Relaxed structures: Fm-3m HfC(100) on R3m CsGeI3(11-20)

9 cells of HfC(100) on 2 of CsGeI3(11-20), with [011] along [2-201]; the film is strained by +4.5% and +0.4% in the plane and −0.7% along its normal. The learned potential PET-MAD placed the film on the substrate, for up to three pairs of terminations. DFT then relaxed up to 6 Å on each side of the interface, with the rest of the substrate held and the rest of the film rigid, and the same atoms of each slab alone.

The interface (45 C, 12 Cs, 12 Ge, 45 Hf and 36 I atoms), relaxed in r2SCAN+rVV10:
150
Lattice="-5.7222 8.5009 0 -6.1884 -8.5009 0 0 0 50.4" pbc="T T F"
I -8.738 2.799 7.065
I -2.783 2.799 7.065
I -6.011 0.033 8.74
I -0.056 0.033 8.74
Ge -8.727 0.594 8.656
Ge -2.771 0.594 8.656
Cs -6.025 -4.284 9.219
Cs -5.792 4.217 9.219
I -8.998 -2.192 10.97
I -3.043 -2.192 10.97
I -8.875 1.965 11.035
I -2.919 1.965 11.035
I -6.125 -4.286 13.076
Ge -8.867 -4 13.076
Ge -2.912 -4 13.076
Cs -5.957 -0.002 13.076
Cs -0.002 -0.002 13.076
I -5.892 4.215 13.076
I -9.018 -2.18 15.142
I -3.062 -2.18 15.142
I -8.901 2.07 15.18
I -2.946 2.07 15.18
Cs -6.073 -4.253 17.246
I -6.008 -0.036 17.246
I -0.053 -0.035 17.246
Ge -8.751 0.25 17.246
Ge -2.795 0.25 17.246
Cs -5.84 4.248 17.246
I -9.018 -2.18 19.35
I -3.062 -2.18 19.35
I -8.901 2.07 19.312
I -2.946 2.07 19.312
I -6.125 -4.286 21.416
Ge -8.867 -4 21.416
Ge -2.912 -4 21.416
Cs -5.957 -0.002 21.416
Cs -0.002 -0.002 21.416
I -5.892 4.215 21.416
I -9.018 -2.18 23.482
I -3.062 -2.18 23.482
I -8.901 2.07 23.519
I -2.946 2.07 23.519
Cs -6.073 -4.253 25.585
I -6.008 -0.036 25.585
I -0.053 -0.035 25.585
Ge -8.751 0.25 25.585
Ge -2.795 0.25 25.585
Cs -5.84 4.248 25.585
I -9.094 -2.371 27.543
I -2.954 -2.413 27.748
I -8.8 2.117 27.652
I -3.014 2.079 27.682
Cs -6.092 -8.033 29.314
Cs -6.057 0.054 29.501
Ge -9.038 -3.681 29.961
I -6.322 -4.008 30.187
Ge -3.005 -3.359 30.423
I -6.143 4.368 30.828
I -2.788 -0.773 31.21
I -9.207 -1.309 31.288
C -2.998 -3.485 34.142
C -5.688 -5.376 34.189
Hf -5.315 -3.011 34.248
C -7.574 -2.554 34.208
Hf -9.904 -2.067 34.219
Hf -2.595 -1.116 34.214
C -4.929 -0.636 34.188
C -9.515 0.338 34.2
C -2.198 1.262 34.184
C -6.803 2.175 34.175
C -4.095 4.076 34.167
Hf -6.41 4.543 34.187
C -6.007 6.918 34.178
Hf -6.086 -7.721 34.269
Hf -7.992 -4.901 34.257
Hf -7.195 -0.169 34.262
Hf -4.508 1.717 34.258
Hf -9.12 2.652 34.253
C -5.29 -3.01 36.448
C -9.902 -2.063 36.45
C -4.506 1.718 36.448
C -9.109 2.667 36.449
C -6.414 4.55 36.433
C -6.09 -7.73 36.454
Hf -5.692 -5.365 36.481
C -7.997 -4.897 36.454
Hf -2.988 -3.475 36.461
Hf -7.607 -2.536 36.473
C -2.6 -1.122 36.451
Hf -4.894 -0.652 36.472
C -7.209 -0.173 36.453
Hf -9.506 0.29 36.475
Hf -2.205 1.237 36.475
Hf -6.81 2.198 36.471
Hf -4.117 4.085 36.468
Hf -6.02 6.899 36.462
Hf -6.089 -7.731 38.756
C -5.692 -5.367 38.756
Hf -7.996 -4.897 38.756
C -2.993 -3.478 38.756
Hf -5.297 -3.008 38.756
C -7.599 -2.534 38.756
Hf -9.903 -2.063 38.756
Hf -2.599 -1.119 38.756
C -4.901 -0.644 38.756
Hf -7.205 -0.174 38.756
C -9.507 0.3 38.756
C -2.202 1.245 38.756
Hf -4.506 1.715 38.756
C -6.808 2.189 38.756
Hf -9.112 2.659 38.756
C -4.11 4.078 38.756
Hf -6.414 4.548 38.756
C -6.017 6.912 38.756
Hf -5.692 -5.368 41.023
Hf -2.993 -3.479 41.023
Hf -7.599 -2.535 41.023
Hf -4.9 -0.646 41.023
Hf -9.507 0.299 41.023
Hf -2.202 1.243 41.023
Hf -6.808 2.188 41.023
Hf -4.109 4.077 41.023
Hf -6.017 6.911 41.023
C -6.09 -7.732 41.068
C -7.997 -4.898 41.068
C -5.298 -3.009 41.068
C -9.904 -2.065 41.068
C -2.6 -1.12 41.068
C -7.206 -0.176 41.068
C -4.507 1.713 41.068
C -9.113 2.658 41.068
C -6.415 4.547 41.068
Hf -6.089 -7.731 43.258
C -5.693 -5.372 43.329
Hf -7.996 -4.898 43.258
C -2.994 -3.483 43.329
Hf -5.298 -3.009 43.258
C -7.6 -2.538 43.329
Hf -9.904 -2.064 43.258
Hf -2.599 -1.12 43.258
C -4.901 -0.649 43.329
Hf -7.205 -0.175 43.258
C -9.507 0.296 43.329
C -2.203 1.24 43.329
Hf -4.507 1.714 43.258
C -6.809 2.185 43.329
Hf -9.113 2.659 43.258
C -4.11 4.074 43.329
Hf -6.414 4.548 43.258
C -6.018 6.907 43.329

The strained slab of Fm-3m HfC(100) alone (45 C and 45 Hf atoms), relaxed in r2SCAN+rVV10:
90
Lattice="-5.7222 8.5009 0 -6.1884 -8.5009 0 0 0 22.4" pbc="T T F"
C -5.704 -5.369 6.62
C -3.005 -3.48 6.62
C -7.611 -2.535 6.62
C -4.913 -0.646 6.62
C -9.519 0.299 6.62
C -2.214 1.243 6.62
C -6.82 2.188 6.62
C -4.122 4.077 6.62
C -6.029 6.91 6.62
Hf -6.1 -7.73 6.693
Hf -8.007 -4.896 6.693
Hf -5.309 -3.007 6.693
Hf -9.915 -2.062 6.693
Hf -2.61 -1.118 6.693
Hf -7.216 -0.173 6.693
Hf -4.518 1.716 6.693
Hf -9.123 2.66 6.693
Hf -6.425 4.549 6.693
C -6.1 -7.73 8.891
Hf -5.704 -5.368 8.917
C -8.007 -4.896 8.891
Hf -3.005 -3.479 8.917
C -5.308 -3.007 8.891
Hf -7.611 -2.534 8.917
C -9.915 -2.062 8.891
C -2.61 -1.118 8.891
Hf -4.913 -0.645 8.917
C -7.216 -0.173 8.891
Hf -9.519 0.299 8.917
Hf -2.214 1.244 8.917
C -4.517 1.716 8.891
Hf -6.82 2.188 8.917
C -9.123 2.66 8.891
Hf -4.122 4.077 8.917
C -6.425 4.55 8.891
Hf -6.029 6.911 8.917
Hf -6.1 -7.73 11.2
C -5.703 -5.366 11.2
Hf -8.007 -4.896 11.2
C -3.005 -3.477 11.2
Hf -5.309 -3.007 11.2
C -7.611 -2.533 11.2
Hf -9.915 -2.063 11.2
Hf -2.61 -1.118 11.2
C -4.912 -0.644 11.2
Hf -7.216 -0.174 11.2
C -9.518 0.301 11.2
C -2.213 1.245 11.2
Hf -4.518 1.715 11.2
C -6.819 2.19 11.2
Hf -9.124 2.66 11.2
C -4.121 4.079 11.2
Hf -6.425 4.549 11.2
C -6.028 6.913 11.2
C -6.101 -7.732 13.512
Hf -5.703 -5.368 13.467
C -8.008 -4.898 13.512
Hf -3.004 -3.479 13.467
C -5.31 -3.009 13.512
Hf -7.61 -2.534 13.467
C -9.916 -2.064 13.512
C -2.611 -1.12 13.512
Hf -4.912 -0.645 13.467
C -7.217 -0.175 13.512
Hf -9.518 0.299 13.467
Hf -2.213 1.244 13.467
C -4.519 1.714 13.512
Hf -6.819 2.189 13.467
C -9.125 2.658 13.512
Hf -4.121 4.078 13.467
C -6.426 4.548 13.512
Hf -6.028 6.911 13.467
Hf -6.1 -7.731 15.702
Hf -8.008 -4.897 15.702
Hf -5.309 -3.008 15.702
Hf -9.915 -2.064 15.702
Hf -2.611 -1.119 15.702
Hf -7.217 -0.175 15.702
Hf -4.518 1.715 15.702
Hf -9.124 2.659 15.702
Hf -6.425 4.548 15.702
C -5.704 -5.371 15.773
C -3.005 -3.482 15.773
C -7.611 -2.538 15.773
C -4.913 -0.648 15.773
C -9.519 0.296 15.773
C -2.214 1.241 15.773
C -6.82 2.185 15.773
C -4.122 4.074 15.773
C -6.029 6.908 15.773
